Relaxed crystal structures

KMnCuAs2 (I-4m2), relaxed in r2SCAN:
{"group": "I-4m2", "cell": {"a": 4.084, "c": 13.21}, "sites": [["K", "2a", 0, 0, 0], ["Mn", "2c", 0, 0.5, 0.25], ["Cu", "2d", 0, 0.5, 0.75], ["As", "4e", 0, 0, 0.3509]]}
